Relaxed structures from a DFT study of interstitial He at the 1/2⟨110⟩ edge dislocation in Ir (Fm-3m)

They can include metastable forms and reference structures, such as a clean host or a free molecule. Learned potentials proposed many of the starting structures, and made any amorphous part.

The defect in the dipole's cell (HeIr744), relaxed in PBEsol with the first 508 atoms held:
745
Lattice="42.242 0 0 0.0701 26.5451 2.3458 0 0 9.383" pbc="T T T"
Ir 19.674 1.133 0.743
Ir 2.668 1.22 0.73
Ir 16.853 1.278 0.72
Ir 5.489 1.352 0.706
Ir 8.315 1.439 0.677
Ir 11.181 1.449 0.669
Ir 14.026 1.4 0.69
Ir 28.224 7.383 0.734
Ir 30.926 7.353 0.733
Ir 33.63 7.372 0.733
Ir 36.332 7.435 0.734
Ir 25.526 7.457 0.736
Ir 39.026 7.532 0.736
Ir 22.84 7.565 0.741
Ir 41.702 7.654 0.747
Ir 25.286 0.861 0.784
Ir 22.484 0.992 0.763
Ir 42.103 1.085 0.75
Ir 20.177 7.7 0.76
Ir 2.107 7.796 0.775
Ir 17.555 7.863 0.803
Ir 4.707 7.96 0.83
Ir 7.276 8.044 0.896
Ir 9.841 8.022 0.949
Ir 12.414 8.031 0.931
Ir 14.977 8.009 0.867
Ir 6.8 3.602 1.431
Ir 9.733 3.622 1.377
Ir 12.665 3.618 1.392
Ir 26.747 3.003 1.547
Ir 23.969 3.109 1.533
Ir 21.181 3.238 1.515
Ir 40.616 3.198 1.523
Ir 1.162 3.329 1.503
Ir 18.383 3.382 1.49
Ir 3.962 3.468 1.474
Ir 15.565 3.534 1.456
Ir 26.924 9.634 1.507
Ir 29.598 9.582 1.502
Ir 32.273 9.576 1.502
Ir 34.949 9.616 1.505
Ir 24.257 9.728 1.515
Ir 37.622 9.698 1.511
Ir 40.283 9.813 1.522
Ir 0.686 9.95 1.541
Ir 21.604 9.854 1.529
Ir 21.813 16.566 1.547
Ir 18.97 10.005 1.554
Ir 3.313 10.1 1.57
Ir 5.931 10.223 1.606
Ir 13.737 10.248 1.623
Ir 16.351 10.158 1.589
Ir 8.541 10.271 1.633
Ir 11.137 10.272 1.638
Ir 19.172 16.71 1.567
Ir 3.149 16.787 1.577
Ir 16.514 16.827 1.579
Ir 5.818 16.881 1.584
Ir 8.494 16.936 1.588
Ir 11.169 16.945 1.59
Ir 13.844 16.908 1.586
Ir 8.284 5.759 2.011
Ir 11.192 5.761 1.983
Ir 14.15 5.728 2.069
Ir 17.116 5.632 2.23
Ir 5.264 5.703 2.182
Ir 30.916 5.138 2.314
Ir 25.435 5.249 2.306
Ir 28.178 5.171 2.312
Ir 33.652 5.159 2.313
Ir 36.393 5.227 2.308
Ir 39.138 5.327 2.3
Ir 22.684 5.359 2.296
Ir 41.892 5.447 2.288
Ir 19.923 5.49 2.277
Ir 2.424 5.579 2.26
Ir 25.635 11.898 2.285
Ir 22.99 12.017 2.301
Ir 41.544 12.115 2.315
Ir 20.355 12.164 2.323
Ir 1.937 12.261 2.339
Ir 20.597 18.867 2.339
Ir 21.048 25.434 2.341
Ir 1.424 25.523 2.329
Ir 4.221 25.648 2.309
Ir 18.241 25.573 2.321
Ir 7.017 25.749 2.291
Ir 15.44 25.696 2.301
Ir 9.823 25.798 2.282
Ir 12.638 25.779 2.285
Ir 17.726 12.317 2.352
Ir 4.569 12.395 2.368
Ir 15.094 12.433 2.383
Ir 7.204 12.476 2.398
Ir 9.835 12.503 2.415
Ir 12.462 12.49 2.409
Ir 17.926 18.993 2.353
Ir 4.428 19.056 2.357
Ir 7.128 19.131 2.358
Ir 15.235 19.091 2.356
Ir 9.832 19.166 2.358
Ir 12.534 19.152 2.358
Ir 23.864 25.29 2.364
Ir 6.901 1.404 3.036
Ir 12.611 1.437 3.022
Ir 9.741 1.451 3.015
Ir 23.885 0.924 3.119
Ir 21.08 1.062 3.099
Ir 1.263 1.153 3.086
Ir 18.266 1.205 3.077
Ir 4.078 1.289 3.065
Ir 15.44 1.345 3.052
Ir 26.874 7.415 3.08
Ir 29.575 7.362 3.079
Ir 32.278 7.357 3.079
Ir 34.981 7.399 3.079
Ir 24.181 7.507 3.083
Ir 37.68 7.48 3.08
Ir 21.505 7.63 3.094
Ir 40.367 7.59 3.086
Ir 0.788 7.722 3.104
Ir 18.86 7.777 3.123
Ir 3.413 7.877 3.145
Ir 24.372 14.179 3.08
Ir 21.742 14.33 3.109
Ir 0.554 14.429 3.126
Ir 19.109 14.479 3.132
Ir 3.196 14.561 3.144
Ir 16.465 14.604 3.149
Ir 19.435 21.139 3.143
Ir 2.979 21.211 3.135
Ir 5.723 21.307 3.128
Ir 13.938 21.339 3.125
Ir 16.682 21.254 3.132
Ir 8.463 21.368 3.123
Ir 11.2 21.38 3.123
Ir 16.264 7.949 3.179
Ir 5.994 8.019 3.209
Ir 13.695 8.034 3.247
Ir 5.849 14.661 3.157
Ir 8.505 14.715 3.168
Ir 11.159 14.723 3.171
Ir 13.813 14.687 3.163
Ir 22.2 21.005 3.166
Ir 8.557 8.041 3.273
Ir 11.129 8.018 3.297
Ir 8.262 3.624 3.741
Ir 11.193 3.619 3.722
Ir 19.783 3.308 3.849
Ir 2.56 3.398 3.836
Ir 5.374 3.54 3.803
Ir 16.979 3.456 3.82
Ir 14.134 3.597 3.773
Ir 28.261 9.602 3.85
Ir 30.936 9.573 3.847
Ir 33.611 9.59 3.849
Ir 25.36 3.052 3.886
Ir 22.576 3.172 3.871
Ir 42.009 3.262 3.859
Ir 25.59 9.676 3.856
Ir 36.286 9.652 3.853
Ir 22.928 9.787 3.867
Ir 38.954 9.752 3.861
Ir 20.285 9.927 3.886
Ir 41.608 9.879 3.876
Ir 2.001 10.024 3.9
Ir 17.659 10.085 3.916
Ir 4.623 10.17 3.934
Ir 23.126 16.487 3.878
Ir 20.495 16.641 3.904
Ir 1.818 16.728 3.917
Ir 4.482 16.838 3.927
Ir 17.845 16.773 3.92
Ir 7.156 16.914 3.933
Ir 9.832 16.946 3.935
Ir 12.507 16.933 3.934
Ir 15.18 16.873 3.929
Ir 20.944 23.258 3.926
Ir 18.154 23.39 3.906
Ir 4.286 23.459 3.897
Ir 7.058 23.548 3.886
Ir 15.374 23.501 3.892
Ir 9.83 23.593 3.882
Ir 12.601 23.575 3.884
Ir 15.043 10.213 3.953
Ir 7.238 10.257 3.968
Ir 9.84 10.274 3.984
Ir 12.435 10.265 3.979
Ir 9.744 5.763 4.33
Ir 6.777 5.737 4.43
Ir 12.648 5.752 4.35
Ir 15.676 5.691 4.517
Ir 24.061 5.301 4.647
Ir 37.765 5.274 4.65
Ir 21.305 5.423 4.634
Ir 40.514 5.385 4.641
Ir 1.031 5.513 4.623
Ir 3.833 5.646 4.58
Ir 18.526 5.561 4.604
Ir 26.962 11.855 4.624
Ir 24.311 11.953 4.638
Ir 5.619 25.703 4.646
Ir 14.04 25.745 4.637
Ir 8.418 25.781 4.63
Ir 11.232 25.798 4.628
Ir 29.547 5.148 4.66
Ir 32.284 5.142 4.66
Ir 26.807 5.205 4.655
Ir 35.022 5.188 4.657
Ir 21.671 12.089 4.657
Ir 0.62 12.187 4.672
Ir 19.04 12.241 4.683
Ir 3.253 12.332 4.699
Ir 5.886 12.443 4.729
Ir 16.41 12.382 4.713
Ir 13.778 12.468 4.744
Ir 21.922 18.794 4.672
Ir 19.265 18.933 4.693
Ir 3.081 19.006 4.701
Ir 16.582 19.046 4.701
Ir 5.777 19.098 4.703
Ir 13.885 19.127 4.703
Ir 8.48 19.154 4.704
Ir 11.183 19.165 4.704
Ir 22.454 25.363 4.698
Ir 19.644 25.504 4.677
Ir 2.823 25.587 4.665
Ir 16.84 25.638 4.656
Ir 8.52 12.495 4.755
Ir 11.148 12.501 4.761
Ir 19.675 1.132 5.434
Ir 42.103 1.085 5.442
Ir 2.668 1.22 5.422
Ir 16.853 1.279 5.411
Ir 5.489 1.353 5.398
Ir 8.315 1.439 5.369
Ir 11.181 1.449 5.36
Ir 14.027 1.4 5.381
Ir 28.224 7.383 5.425
Ir 30.926 7.353 5.424
Ir 33.63 7.372 5.425
Ir 36.332 7.435 5.425
Ir 25.526 7.457 5.427
Ir 39.026 7.532 5.428
Ir 22.84 7.565 5.433
Ir 41.702 7.653 5.439
Ir 23.057 14.252 5.441
Ir 25.286 0.861 5.475
Ir 22.484 0.992 5.455
Ir 20.177 7.7 5.451
Ir 2.107 7.796 5.467
Ir 17.555 7.863 5.494
Ir 4.706 7.96 5.521
Ir 20.427 14.406 5.467
Ir 1.874 14.498 5.481
Ir 17.789 14.546 5.487
Ir 4.521 14.617 5.497
Ir 7.177 14.694 5.509
Ir 9.832 14.725 5.517
Ir 12.485 14.711 5.514
Ir 15.139 14.652 5.502
Ir 20.814 21.075 5.497
Ir 18.057 21.2 5.483
Ir 4.352 21.263 5.477
Ir 7.094 21.343 5.471
Ir 15.309 21.3 5.474
Ir 9.832 21.38 5.468
Ir 12.568 21.366 5.469
Ir 7.276 8.044 5.588
Ir 9.841 8.022 5.641
Ir 12.414 8.031 5.622
Ir 14.977 8.009 5.559
Ir 15.564 3.534 6.148
Ir 6.8 3.602 6.122
Ir 9.733 3.622 6.068
Ir 12.665 3.618 6.084
Ir 26.747 3.003 6.238
Ir 23.969 3.109 6.225
Ir 21.181 3.238 6.207
Ir 40.616 3.198 6.214
Ir 1.162 3.329 6.194
Ir 18.384 3.381 6.181
Ir 3.962 3.468 6.166
Ir 26.924 9.634 6.198
Ir 29.598 9.582 6.194
Ir 32.273 9.576 6.193
Ir 34.949 9.616 6.197
Ir 24.257 9.728 6.206
Ir 37.622 9.698 6.203
Ir 40.283 9.813 6.213
Ir 0.686 9.95 6.232
Ir 21.604 9.854 6.221
Ir 18.97 10.005 6.245
Ir 21.813 16.566 6.238
Ir 2.897 23.403 6.249
Ir 16.763 23.449 6.244
Ir 5.673 23.508 6.236
Ir 13.988 23.544 6.232
Ir 8.444 23.577 6.229
Ir 11.215 23.592 6.228
Ir 3.313 10.1 6.262
Ir 5.931 10.223 6.298
Ir 13.737 10.248 6.314
Ir 16.351 10.158 6.28
Ir 8.541 10.271 6.324
Ir 11.137 10.272 6.33
Ir 19.172 16.71 6.259
Ir 3.149 16.787 6.269
Ir 16.514 16.827 6.271
Ir 5.818 16.881 6.276
Ir 8.494 16.936 6.28
Ir 11.169 16.945 6.281
Ir 13.844 16.908 6.277
Ir 22.343 23.187 6.283
Ir 19.548 23.326 6.261
Ir 8.284 5.759 6.702
Ir 11.192 5.761 6.675
Ir 14.15 5.728 6.76
Ir 17.116 5.632 6.922
Ir 5.264 5.703 6.873
Ir 30.916 5.138 7.006
Ir 25.435 5.249 6.998
Ir 28.178 5.17 7.004
Ir 33.652 5.159 7.005
Ir 36.393 5.227 7
Ir 39.138 5.327 6.992
Ir 22.684 5.359 6.987
Ir 41.892 5.447 6.98
Ir 19.923 5.49 6.968
Ir 2.424 5.579 6.952
Ir 25.635 11.898 6.976
Ir 22.99 12.017 6.993
Ir 41.544 12.115 7.006
Ir 20.355 12.164 7.015
Ir 1.936 12.261 7.031
Ir 17.726 12.317 7.043
Ir 20.597 18.867 7.031
Ir 17.926 18.993 7.044
Ir 4.428 19.056 7.048
Ir 7.128 19.131 7.049
Ir 15.235 19.091 7.048
Ir 9.832 19.166 7.05
Ir 12.534 19.152 7.049
Ir 21.048 25.434 7.033
Ir 1.424 25.523 7.02
Ir 4.221 25.648 7.001
Ir 18.241 25.573 7.013
Ir 7.017 25.749 6.983
Ir 15.441 25.696 6.992
Ir 9.823 25.798 6.973
Ir 12.638 25.779 6.977
Ir 4.569 12.395 7.059
Ir 15.094 12.433 7.075
Ir 7.204 12.476 7.089
Ir 9.835 12.503 7.106
Ir 12.462 12.49 7.101
Ir 23.864 25.29 7.055
Ir 15.44 1.345 7.743
Ir 6.901 1.405 7.728
Ir 12.611 1.437 7.714
Ir 9.741 1.451 7.706
Ir 23.885 0.924 7.811
Ir 21.08 1.062 7.791
Ir 1.264 1.153 7.778
Ir 18.266 1.205 7.769
Ir 4.078 1.289 7.756
Ir 26.874 7.415 7.772
Ir 29.575 7.362 7.77
Ir 32.278 7.357 7.77
Ir 34.981 7.399 7.771
Ir 24.181 7.507 7.775
Ir 37.68 7.48 7.772
Ir 21.505 7.63 7.786
Ir 40.367 7.59 7.777
Ir 0.788 7.722 7.796
Ir 18.86 7.777 7.815
Ir 3.413 7.877 7.837
Ir 24.372 14.179 7.771
Ir 21.742 14.33 7.801
Ir 0.554 14.429 7.817
Ir 19.109 14.479 7.824
Ir 3.196 14.561 7.835
Ir 16.465 14.604 7.841
Ir 5.849 14.661 7.849
Ir 19.435 21.139 7.835
Ir 2.979 21.211 7.827
Ir 5.723 21.307 7.819
Ir 13.938 21.339 7.817
Ir 16.682 21.254 7.824
Ir 8.463 21.368 7.815
Ir 11.2 21.38 7.814
Ir 16.264 7.949 7.87
Ir 5.994 8.019 7.9
Ir 13.695 8.034 7.938
Ir 8.505 14.715 7.86
Ir 11.159 14.723 7.863
Ir 13.813 14.687 7.855
Ir 22.2 21.005 7.857
Ir 8.558 8.041 7.964
Ir 11.129 8.018 7.988
Ir 8.262 3.625 8.433
Ir 11.194 3.619 8.413
Ir 19.783 3.308 8.541
Ir 2.56 3.398 8.527
Ir 5.374 3.54 8.494
Ir 16.979 3.456 8.511
Ir 14.134 3.597 8.465
Ir 28.261 9.602 8.542
Ir 30.935 9.573 8.539
Ir 33.611 9.59 8.54
Ir 25.59 9.676 8.547
Ir 36.286 9.652 8.545
Ir 25.359 3.052 8.578
Ir 22.576 3.172 8.562
Ir 42.009 3.262 8.551
Ir 22.928 9.787 8.558
Ir 38.954 9.752 8.553
Ir 20.285 9.927 8.577
Ir 41.608 9.879 8.567
Ir 2.001 10.024 8.591
Ir 17.659 10.085 8.608
Ir 4.623 10.17 8.625
Ir 15.043 10.213 8.644
Ir 23.126 16.487 8.569
Ir 20.495 16.641 8.596
Ir 1.818 16.728 8.609
Ir 4.482 16.838 8.619
Ir 17.845 16.773 8.612
Ir 7.156 16.914 8.624
Ir 9.832 16.946 8.627
Ir 12.507 16.933 8.625
Ir 15.18 16.873 8.62
Ir 20.944 23.258 8.617
Ir 18.154 23.39 8.598
Ir 4.286 23.459 8.588
Ir 7.058 23.548 8.577
Ir 15.374 23.501 8.583
Ir 9.83 23.593 8.574
Ir 12.601 23.575 8.575
Ir 7.238 10.257 8.659
Ir 9.84 10.274 8.675
Ir 12.435 10.265 8.671
Ir 9.744 5.764 9.022
Ir 12.648 5.752 9.041
Ir 6.776 5.737 9.122
Ir 15.676 5.691 9.209
Ir 26.807 5.205 9.347
Ir 35.022 5.188 9.348
Ir 24.061 5.301 9.339
Ir 37.765 5.274 9.342
Ir 21.305 5.423 9.326
Ir 40.515 5.385 9.332
Ir 1.031 5.513 9.315
Ir 3.833 5.646 9.271
Ir 18.526 5.561 9.295
Ir 26.962 11.855 9.315
Ir 24.311 11.953 9.33
Ir 21.671 12.089 9.349
Ir 16.84 25.638 9.348
Ir 5.619 25.703 9.337
Ir 14.04 25.745 9.329
Ir 8.418 25.781 9.322
Ir 11.232 25.798 9.319
Ir 29.547 5.148 9.351
Ir 32.284 5.142 9.352
Ir 0.62 12.187 9.363
Ir 19.04 12.241 9.374
Ir 3.253 12.332 9.39
Ir 5.886 12.443 9.421
Ir 16.41 12.382 9.404
Ir 8.52 12.495 9.446
Ir 13.777 12.468 9.436
Ir 21.922 18.794 9.363
Ir 19.265 18.933 9.385
Ir 3.081 19.006 9.393
Ir 16.582 19.046 9.392
Ir 5.777 19.098 9.395
Ir 13.885 19.127 9.395
Ir 8.48 19.154 9.395
Ir 11.183 19.165 9.395
Ir 22.454 25.363 9.389
Ir 19.644 25.504 9.369
Ir 2.823 25.587 9.356
Ir 11.148 12.501 9.452
Ir 23.057 14.252 10.132
Ir 20.427 14.406 10.159
Ir 1.874 14.498 10.172
Ir 17.789 14.546 10.179
Ir 4.521 14.617 10.188
Ir 7.177 14.694 10.201
Ir 9.832 14.725 10.209
Ir 12.485 14.711 10.206
Ir 15.139 14.652 10.194
Ir 20.814 21.075 10.189
Ir 18.057 21.2 10.175
Ir 4.352 21.263 10.168
Ir 7.094 21.343 10.162
Ir 15.309 21.3 10.166
Ir 9.832 21.38 10.16
Ir 12.568 21.366 10.161
Ir 2.897 23.403 10.941
Ir 16.763 23.449 10.936
Ir 5.673 23.508 10.928
Ir 13.988 23.544 10.924
Ir 8.444 23.577 10.92
Ir 11.215 23.592 10.92
Ir 22.343 23.187 10.975
Ir 19.548 23.326 10.952
Ir 30.91 0.685 0.793
Ir 33.701 0.713 0.79
Ir 28.074 0.773 0.805
Ir 36.501 0.825 0.766
Ir 39.306 0.961 0.756
Ir 29.529 2.929 1.548
Ir 32.291 2.916 1.548
Ir 35.056 2.971 1.54
Ir 37.832 3.079 1.53
Ir 29.654 16.234 1.477
Ir 32.24 16.216 1.471
Ir 27.048 16.286 1.494
Ir 34.852 16.269 1.489
Ir 24.434 16.409 1.521
Ir 37.466 16.389 1.515
Ir 40.093 16.526 1.543
Ir 0.492 16.661 1.563
Ir 33.485 18.412 2.23
Ir 28.387 18.456 2.222
Ir 30.947 18.494 2.197
Ir 28.288 11.82 2.277
Ir 30.942 11.787 2.272
Ir 33.599 11.805 2.276
Ir 36.254 11.875 2.285
Ir 38.903 11.982 2.299
Ir 25.824 18.548 2.267
Ir 36.045 18.563 2.266
Ir 23.234 18.714 2.312
Ir 38.671 18.686 2.3
Ir 41.316 18.821 2.332
Ir 1.741 18.946 2.349
Ir 38.078 25.266 2.339
Ir 40.878 25.401 2.334
Ir 32.414 24.989 2.375
Ir 29.475 25.091 2.432
Ir 35.233 25.11 2.36
Ir 26.669 25.169 2.392
Ir 29.634 14.015 3.04
Ir 32.26 14.004 3.039
Ir 34.378 20.67 3.045
Ir 29.501 0.715 3.138
Ir 32.302 0.692 3.138
Ir 26.672 0.819 3.141
Ir 35.097 0.754 3.117
Ir 37.902 0.893 3.109
Ir 40.707 1.027 3.099
Ir 27.002 14.068 3.058
Ir 34.894 14.052 3.057
Ir 37.529 14.157 3.08
Ir 40.163 14.281 3.101
Ir 37.112 20.837 3.064
Ir 39.806 20.968 3.112
Ir 0.272 21.095 3.126
Ir 25.009 20.869 3.231
Ir 27.863 20.773 3.366
Ir 30.78 20.773 3.491
Ir 30.951 16.232 3.82
Ir 33.545 16.237 3.829
Ir 28.353 16.252 3.831
Ir 36.166 16.307 3.844
Ir 30.907 2.918 3.897
Ir 33.673 2.935 3.889
Ir 28.143 2.957 3.89
Ir 36.441 3.02 3.88
Ir 39.223 3.139 3.871
Ir 25.742 16.34 3.853
Ir 38.785 16.452 3.875
Ir 41.413 16.592 3.899
Ir 38.22 23.095 3.909
Ir 41.003 23.225 3.905
Ir 1.521 23.347 3.905
Ir 32.584 22.683 3.978
Ir 35.358 22.94 3.988
Ir 26.532 22.988 3.995
Ir 23.733 23.115 3.954
Ir 29.323 22.904 4.06
Ir 29.666 18.466 4.548
Ir 32.235 18.503 4.542
Ir 29.616 11.797 4.62
Ir 32.271 11.794 4.618
Ir 34.927 11.834 4.627
Ir 37.579 11.925 4.637
Ir 34.787 18.445 4.586
Ir 27.107 18.49 4.59
Ir 24.535 18.627 4.637
Ir 37.379 18.599 4.624
Ir 40.223 12.047 4.653
Ir 39.998 18.751 4.668
Ir 0.407 18.887 4.689
Ir 30.956 25.004 4.73
Ir 33.795 25.015 4.734
Ir 25.256 25.23 4.726
Ir 36.676 25.185 4.693
Ir 39.48 25.335 4.683
Ir 42.276 25.465 4.677
Ir 28.062 25.131 4.761
Ir 39.307 0.962 5.449
Ir 28.317 14.032 5.392
Ir 30.947 14.007 5.381
Ir 33.577 14.023 5.391
Ir 25.686 14.117 5.415
Ir 36.209 14.097 5.416
Ir 38.844 14.223 5.438
Ir 35.916 20.695 5.38
Ir 38.479 20.893 5.45
Ir 30.892 0.711 5.495
Ir 33.703 0.716 5.469
Ir 28.074 0.776 5.492
Ir 36.494 0.822 5.455
Ir 41.479 14.357 5.459
Ir 23.582 20.932 5.531
Ir 41.166 21.031 5.462
Ir 1.641 21.155 5.477
Ir 26.448 20.821 5.644
He 34.109 20.715 5.668
Ir 29.34 20.766 5.799
Ir 32.042 20.7 5.896
Ir 29.517 2.941 6.244
Ir 32.291 2.915 6.242
Ir 35.057 2.974 6.231
Ir 37.829 3.077 6.22
Ir 29.653 16.235 6.167
Ir 32.25 16.234 6.165
Ir 27.048 16.285 6.187
Ir 34.849 16.278 6.189
Ir 24.435 16.41 6.213
Ir 37.47 16.381 6.209
Ir 40.097 16.522 6.235
Ir 0.493 16.662 6.255
Ir 25.125 23.044 6.318
Ir 36.833 23.007 6.266
Ir 39.612 23.159 6.255
Ir 0.133 23.285 6.252
Ir 27.949 22.942 6.383
Ir 30.844 22.914 6.388
Ir 33.666 22.916 6.455
Ir 28.386 18.464 6.913
Ir 30.941 18.451 6.893
Ir 33.499 18.491 6.919
Ir 36.066 18.54 6.949
Ir 28.288 11.82 6.968
Ir 30.943 11.789 6.963
Ir 33.599 11.805 6.969
Ir 36.253 11.877 6.978
Ir 38.903 11.982 6.989
Ir 25.823 18.548 6.96
Ir 23.234 18.714 7.004
Ir 38.675 18.684 7.002
Ir 41.318 18.818 7.025
Ir 1.741 18.947 7.042
Ir 35.245 25.08 7.034
Ir 38.072 25.266 7.039
Ir 40.873 25.4 7.025
Ir 29.48 25.095 7.109
Ir 32.3 25.058 7.124
Ir 26.665 25.172 7.088
Ir 29.634 14.016 7.73
Ir 32.261 14.009 7.727
Ir 27.002 14.067 7.75
Ir 34.893 14.055 7.75
Ir 29.475 0.742 7.848
Ir 32.308 0.687 7.832
Ir 26.676 0.817 7.831
Ir 35.097 0.766 7.813
Ir 37.899 0.89 7.795
Ir 40.706 1.026 7.79
Ir 37.528 14.155 7.773
Ir 40.162 14.287 7.795
Ir 37.064 20.829 7.791
Ir 39.794 20.968 7.803
Ir 0.256 21.095 7.819
Ir 24.999 20.868 7.916
Ir 27.902 20.783 8.068
Ir 30.791 20.72 8.213
Ir 33.686 20.744 8.323
Ir 30.956 16.228 8.515
Ir 33.545 16.238 8.521
Ir 25.742 16.339 8.545
Ir 28.352 16.251 8.521
Ir 36.158 16.32 8.539
Ir 30.912 2.915 8.586
Ir 33.674 2.939 8.584
Ir 28.133 2.969 8.589
Ir 36.442 3.022 8.572
Ir 39.221 3.136 8.561
Ir 38.779 16.456 8.568
Ir 41.411 16.595 8.592
Ir 35.373 22.867 8.564
Ir 23.731 23.116 8.646
Ir 38.199 23.095 8.613
Ir 40.991 23.226 8.601
Ir 1.519 23.345 8.595
Ir 29.408 22.908 8.744
Ir 26.526 22.982 8.689
Ir 32.236 22.889 8.803
Ir 29.664 18.443 9.246
Ir 32.233 18.533 9.245
Ir 29.614 11.796 9.31
Ir 32.271 11.792 9.309
Ir 34.926 11.835 9.319
Ir 37.579 11.923 9.327
Ir 40.224 12.048 9.344
Ir 27.107 18.492 9.28
Ir 34.782 18.466 9.267
Ir 24.534 18.627 9.329
Ir 37.355 18.621 9.318
Ir 39.989 18.757 9.357
Ir 0.405 18.886 9.38
Ir 33.829 25.041 9.393
Ir 28.072 25.125 9.444
Ir 25.259 25.229 9.416
Ir 36.638 25.18 9.381
Ir 39.479 25.335 9.375
Ir 42.276 25.464 9.368
Ir 30.888 25.074 9.482
Ir 28.318 14.034 10.084
Ir 30.943 13.994 10.073
Ir 33.576 14.026 10.082
Ir 25.686 14.117 10.107
Ir 36.212 14.096 10.107
Ir 38.845 14.218 10.129
Ir 35.721 20.759 10.115
Ir 38.435 20.908 10.144
Ir 41.479 14.358 10.15
Ir 23.59 20.934 10.226
Ir 41.142 21.035 10.16
Ir 1.629 21.154 10.167
Ir 26.445 20.818 10.324
Ir 29.357 20.736 10.49
Ir 32.261 20.776 10.636
Ir 39.61 23.163 10.947
Ir 0.139 23.285 10.942
Ir 33.996 22.837 10.974
Ir 25.129 23.045 11.01
Ir 36.804 23.031 10.963
Ir 27.962 22.931 11.051
Ir 30.775 22.886 11.149
